Relaxed surfaces of C3Sc10O8 (R-3m)

Miller indices refer to the conventional cell with roughly a = 3.2 Å, c = 80.5 Å. A slab's termination, or an adsorbate's site, needn't be the most stable one. Unless it was free, the lattice is the bulk crystal's, which may come from another functional.

A (1 0 -1 13) slab (15 C, 40 O and 50 Sc atoms), relaxed in r2SCAN:
105
Lattice="3.2467 0 0 -1.6234 29.431 0 0 0 27.7628" pbc="T T F"
O 1.623 11.379 7.746
O 0 20.166 7.853
Sc 1.623 3.421 7.953
Sc 1.623 21.304 8.07
C 0 4.819 8.225
O 0 22.876 8.311
Sc 0 12.36 8.501
Sc 1.623 6.387 8.57
O 0 8.011 8.648
Sc 1.623 24.568 8.556
Sc 1.623 9.57 8.792
O 1.623 14.127 8.826
C 0 26.008 8.786
Sc 0 15.684 9.122
Sc 1.623 27.533 9.153
C 1.623 17.229 9.275
Sc 0 18.698 9.384
O 0 10.468 9.537
O 0 29.278 9.539
Sc 0 1.216 9.735
O 1.623 21.164 10.092
O 1.623 2.779 10.174
Sc 0 4.506 10.434
Sc 0 22.515 10.446
O 0 12.715 10.484
O 1.623 23.977 10.724
C 1.623 6.031 10.761
Sc 0 25.671 11.021
Sc 0 7.556 11.142
Sc 1.623 13.713 11.082
O 0 15.414 11.244
C 1.623 27.169 11.326
O 1.623 9.144 11.39
Sc 0 10.748 11.539
Sc 1.623 17.126 11.522
C 0 18.707 11.745
Sc 0 28.661 11.69
O 0 1.009 11.96
Sc 1.623 20.213 12.123
O 1.623 11.73 12.168
Sc 1.623 2.444 12.315
O 0 22.081 12.534
O 0 3.916 12.69
Sc 1.623 23.561 12.921
Sc 1.623 5.673 13.016
O 1.623 14.081 13.051
O 0 25.03 13.267
C 0 7.183 13.382
Sc 1.623 26.763 13.538
Sc 0 15.071 13.629
Sc 1.623 8.72 13.717
O 1.623 16.744 13.776
C 0 28.267 13.881
O 0 10.359 13.987
Sc 0 18.383 14.046
Sc 1.623 12.032 14.134
Sc 0 0.34 14.225
C 1.623 19.92 14.381
O 1.623 2.073 14.495
O 0 13.022 14.711
Sc 0 21.43 14.747
Sc 0 3.541 14.841
O 1.623 23.187 15.073
O 1.623 5.021 15.229
Sc 0 24.659 15.448
Sc 0 6.889 15.64
O 0 15.373 15.594
O 1.623 26.093 15.803
C 1.623 8.396 16.018
Sc 0 27.873 16.073
Sc 0 9.977 16.24
Sc 1.623 16.355 16.223
O 0 17.959 16.372
C 1.623 29.365 16.436
O 1.623 11.689 16.519
Sc 1.623 19.546 16.621
Sc 1.623 1.432 16.742
Sc 0 13.39 16.681
O 0 3.126 17.038
C 0 21.072 17.001
Sc 1.623 4.588 17.317
O 1.623 14.388 17.279
Sc 1.623 22.597 17.328
O 0 24.324 17.589
O 0 5.939 17.67
Sc 1.623 25.887 18.028
O 1.623 16.634 18.226
O 0 27.256 18.224
Sc 1.623 8.405 18.379
C 0 9.874 18.487
Sc 1.623 11.419 18.641
Sc 1.623 29.001 18.61
O 0 12.976 18.937
C 1.623 1.095 18.977
Sc 0 17.533 18.971
O 1.623 19.092 19.115
Sc 0 2.535 19.206
Sc 0 20.716 19.193
Sc 1.623 14.743 19.262
O 1.623 4.227 19.452
C 1.623 22.284 19.537
Sc 0 5.799 19.693
Sc 0 23.682 19.809
O 1.623 6.937 19.91
O 0 15.724 20.017

A (0001) slab (3 C, 8 O and 10 Sc atoms), relaxed in r2SCAN:
21
Lattice="3.2467 0 0 -1.6234 2.8118 0 0 0 39.918" pbc="T T F"
O 0 0 7.392
Sc 0 1.875 8.105
O 1.623 0.937 9.525
Sc 0 0 10.894
C 0 1.875 12.171
Sc 1.623 0.937 13.385
O 0 0 14.886
Sc 0 1.875 16.065
O 1.623 0.937 17.238
Sc 0 0 18.731
C 0 1.875 19.959
Sc 1.623 0.937 21.187
O 0 0 22.68
Sc 0 1.875 23.853
O 1.623 0.937 25.032
Sc 0 0 26.533
C 0 1.875 27.747
Sc 1.623 0.937 29.024
O 0 0 30.393
Sc 0 1.875 31.813
O 1.623 0.937 32.526

A (1 0 -1 13) slab (15 C, 40 O and 50 Sc atoms), relaxed in r2SCAN:
105
Lattice="3.2467 0 0 -1.6234 29.431 0 0 0 29.0979" pbc="T T F"
O 0 27.326 7.891
Sc 1.623 28.436 8.109
O 1.623 0.572 8.398
O 0 10.39 8.359
Sc 0 2.238 8.615
C 1.623 3.679 8.81
Sc 0 5.237 9.118
Sc 1.623 11.345 9.11
O 1.623 6.919 9.246
Sc 0 23.169 9.269
Sc 0 8.5 9.397
O 0 13.179 9.518
C 1.623 24.603 9.493
Sc 0 26.141 9.677
Sc 1.623 14.768 9.842
O 1.623 9.416 10.095
C 0 16.309 10.105
O 1.623 28.176 10.156
Sc 1.623 17.807 10.429
Sc 1.623 0.188 10.526
O 0 1.672 10.787
O 0 19.655 10.873
Sc 1.623 3.404 11.043
O 1.623 11.649 11.099
Sc 1.623 21.005 11.055
C 0 4.917 11.314
O 0 22.598 11.468
Sc 1.623 6.454 11.637
Sc 0 12.656 11.701
Sc 1.623 24.382 11.694
O 0 8.052 11.876
O 1.623 14.331 11.945
C 0 25.925 11.979
Sc 1.623 9.671 12.097
Sc 0 15.973 12.321
Sc 1.623 27.425 12.323
C 1.623 17.521 12.637
O 0 29.257 12.648
O 0 10.622 12.754
Sc 0 1.315 12.985
Sc 0 19.022 13.003
O 1.623 2.801 13.308
O 1.623 20.843 13.277
Sc 0 4.57 13.547
Sc 0 22.297 13.596
O 0 12.932 13.713
C 1.623 6.075 13.875
O 1.623 23.783 13.946
Sc 0 7.618 14.214
Sc 0 25.586 14.214
Sc 1.623 13.878 14.378
O 1.623 9.232 14.518
C 1.623 27.103 14.549
O 0 15.543 14.58
Sc 0 10.897 14.72
Sc 1.623 17.157 14.884
Sc 0 28.62 14.884
O 0 0.992 15.152
C 0 18.7 15.223
O 1.623 11.843 15.385
Sc 1.623 2.478 15.502
Sc 1.623 20.205 15.551
O 0 3.932 15.821
O 0 21.974 15.79
Sc 1.623 5.753 16.095
Sc 1.623 23.46 16.113
O 1.623 14.153 16.344
O 0 24.949 16.45
C 0 7.254 16.46
Sc 1.623 8.802 16.777
Sc 1.623 26.781 16.775
Sc 0 15.104 17.001
C 0 28.281 17.119
O 0 10.444 17.152
O 1.623 16.723 17.222
Sc 0 0.393 17.404
Sc 1.623 12.119 17.397
Sc 0 18.32 17.461
O 1.623 2.176 17.63
C 1.623 19.858 17.784
Sc 0 3.77 18.043
O 0 13.126 17.999
Sc 0 21.371 18.055
O 1.623 5.119 18.225
O 1.623 23.103 18.311
Sc 0 24.587 18.572
Sc 0 6.968 18.669
O 1.623 26.03 18.941
C 1.623 8.466 18.993
O 0 15.358 19.003
Sc 0 10.007 19.256
Sc 0 28.065 19.421
C 0 0.172 19.605
O 1.623 11.596 19.58
Sc 1.623 16.275 19.701
Sc 1.623 1.606 19.829
O 0 17.856 19.852
Sc 0 13.429 19.988
Sc 1.623 19.537 19.98
C 0 21.096 20.288
Sc 1.623 22.537 20.483
O 1.623 14.385 20.739
O 0 24.203 20.7
Sc 1.623 25.77 20.989
O 0 26.88 21.207

A (1 0 -1 10) slab (12 C, 32 O and 40 Sc atoms), relaxed in r2SCAN with the first 36 atoms held:
84
Lattice="3.2467 0 0 0 28.3826 0 0 0 26.3977" pbc="T T F"
Sc 0 7.938 11.128
Sc 1.623 27.994 11.063
O 0 13.48 11.175
O 1.623 21.428 11.374
O 0 1.331 11.454
O 1.623 9.541 11.561
Sc 1.623 14.402 11.846
Sc 0 22.849 11.87
Sc 1.623 2.748 11.951
Sc 0 11.195 11.975
O 0 16.056 12.26
O 0 4.17 12.447
O 1.623 24.266 12.367
O 1.623 12.117 12.645
Sc 1.623 17.659 12.692
Sc 1.623 5.898 12.835
Sc 0 25.986 12.758
C 0 19.173 13.156
C 1.623 27.454 13.237
C 0 7.353 13.319
Sc 1.623 20.628 13.64
Sc 0 0.54 13.717
Sc 1.623 8.867 13.782
O 1.623 14.409 13.829
O 0 22.356 14.028
O 1.623 2.26 14.108
O 0 10.469 14.215
Sc 0 15.331 14.5
Sc 1.623 23.778 14.524
Sc 0 3.676 14.605
Sc 1.623 12.123 14.629
O 1.623 16.985 14.914
O 0 25.194 15.021
O 1.623 5.098 15.101
O 0 13.045 15.299
Sc 0 18.587 15.346
Sc 1.623 4.169 7.635
Sc 0 24.25 7.587
C 0 5.546 8.023
C 1.623 25.632 7.961
O 1.623 12.316 8.365
Sc 1.623 7.081 8.529
Sc 0 27.137 8.464
O 0 8.736 8.886
O 1.623 0.41 8.974
O 0 20.727 9.082
Sc 1.623 10.336 9.214
Sc 0 13.235 9.18
Sc 1.623 21.809 9.213
Sc 0 1.786 9.282
O 1.623 15.03 9.666
O 1.623 3.297 9.83
O 0 23.47 9.805
O 0 11.199 9.987
Sc 0 16.555 10.125
Sc 1.623 25.057 10.125
Sc 0 4.966 10.189
C 1.623 18.031 10.522
C 1.623 6.454 10.644
C 0 26.546 10.587
Sc 0 19.524 10.792
Sc 1.623 26.971 15.539
Sc 0 7.02 15.691
C 1.623 20.054 15.841
C 0 0.128 15.868
C 1.623 8.485 15.969
Sc 1.623 1.5 16.253
Sc 0 9.984 16.348
Sc 0 21.544 16.297
O 0 15.321 16.49
O 0 3.121 16.648
O 1.623 23.133 16.595
O 1.623 11.479 16.805
Sc 1.623 4.666 17.114
Sc 0 24.774 17.218
Sc 0 13.302 17.295
Sc 1.623 16.195 17.253
O 1.623 25.869 17.313
O 0 5.729 17.429
O 0 17.774 17.596
Sc 1.623 19.421 17.951
O 1.623 14.203 18.114
C 0 20.954 18.461
Sc 1.623 22.323 18.855

A (10-11) slab (12 C, 32 O and 40 Sc atoms), relaxed in r2SCAN:
84
Lattice="3.2467 0 0 -1.6234 26.8068 0 0 0 25.9332" pbc="T T F"
Sc 1.623 6.431 7.696
O 1.623 10.514 7.669
O 0 15.382 7.937
Sc 0 25.352 8.029
O 1.623 2.721 8.194
Sc 0 11.532 8.199
C 0 7.637 8.439
Sc 0 17.44 8.421
O 0 21.639 8.541
Sc 0 3.739 8.585
C 1.623 26.563 8.777
O 1.623 12.824 8.882
Sc 1.623 22.665 8.933
Sc 1.623 14.842 9.006
C 1.623 18.645 9.071
Sc 1.623 9.036 9.16
Sc 1.623 1.129 9.519
O 1.623 5.162 9.623
Sc 0 20.037 9.839
O 0 24.075 9.961
O 0 10.679 10.094
O 0 16.373 10.324
Sc 0 6.66 10.399
O 0 2.812 10.632
Sc 1.623 25.559 10.733
Sc 1.623 12.158 10.949
O 1.623 14.309 10.966
O 1.623 21.738 10.975
Sc 1.623 17.653 11.096
C 1.623 7.986 11.234
Sc 1.623 4.015 11.392
C 1.623 0.077 11.574
Sc 0 22.936 11.738
C 0 19.038 11.907
O 0 12.687 11.993
Sc 0 14.976 11.992
Sc 0 9.299 12.072
O 0 5.236 12.277
Sc 0 1.346 12.404
O 1.623 24.161 12.627
Sc 1.623 20.26 12.746
O 1.623 16.394 12.941
O 1.623 10.707 12.992
Sc 1.623 6.842 13.187
O 1.623 2.94 13.306
Sc 0 25.756 13.529
O 0 21.866 13.656
Sc 0 12.126 13.941
O 0 14.415 13.94
Sc 0 17.802 13.861
C 0 8.064 14.026
Sc 0 4.165 14.195
C 0 0.218 14.359
Sc 1.623 23.086 14.542
C 1.623 19.115 14.699
Sc 1.623 9.449 14.837
O 1.623 5.364 14.959
O 1.623 12.793 14.967
Sc 1.623 14.944 14.984
Sc 1.623 1.543 15.2
O 0 24.29 15.302
Sc 0 20.442 15.535
O 0 10.729 15.609
O 0 16.423 15.839
O 0 3.027 15.972
Sc 0 7.065 16.094
O 1.623 21.939 16.31
Sc 1.623 25.972 16.414
Sc 1.623 18.065 16.773
C 1.623 8.457 16.862
Sc 1.623 12.26 16.927
Sc 1.623 4.437 17
O 1.623 14.278 17.051
C 1.623 0.539 17.156
Sc 0 23.362 17.348
O 0 5.463 17.393
Sc 0 9.662 17.513
C 0 19.465 17.494
Sc 0 15.57 17.734
O 1.623 24.381 17.739
Sc 0 1.75 17.904
O 0 11.72 17.996
Sc 1.623 20.671 18.237
O 1.623 16.588 18.264
